Relaxed surfaces of TiNF (Pmmn)

Miller indices refer to the conventional cell with roughly a = 3.1 Å, b = 4.0 Å, c = 7.9 Å. A slab's termination, or an adsorbate's site, needn't be the most stable one. Unless it was free, the lattice is the bulk crystal's, which may come from another functional.

A (001) slab (8 F, 8 N and 8 Ti atoms), relaxed in r2SCAN+rVV10 with the first 10 atoms held:
24
Lattice="3.0387 0 0 0 3.9352 0 0 0 36.8068" pbc="T T F"
Ti 0.76 0.984 14.624
N 0.76 2.951 14.951
N 2.279 0.984 15.916
Ti 2.279 2.951 16.243
F 0.76 2.951 17.577
F 2.279 0.984 19.23
Ti 0.76 0.984 20.564
N 0.76 2.951 20.891
N 2.279 0.984 21.856
Ti 2.279 2.951 22.183
F 2.279 0.984 7.586
Ti 0.76 0.984 8.911
N 0.76 2.951 9.247
N 2.279 0.984 10.2
Ti 2.279 2.951 10.538
F 0.76 2.951 11.865
F 2.279 0.984 13.296
F 0.76 2.951 23.511
F 2.279 0.984 24.941
Ti 0.76 0.984 26.269
N 0.76 2.951 26.606
N 2.279 0.984 27.56
Ti 2.279 2.951 27.896
F 0.76 2.951 29.221
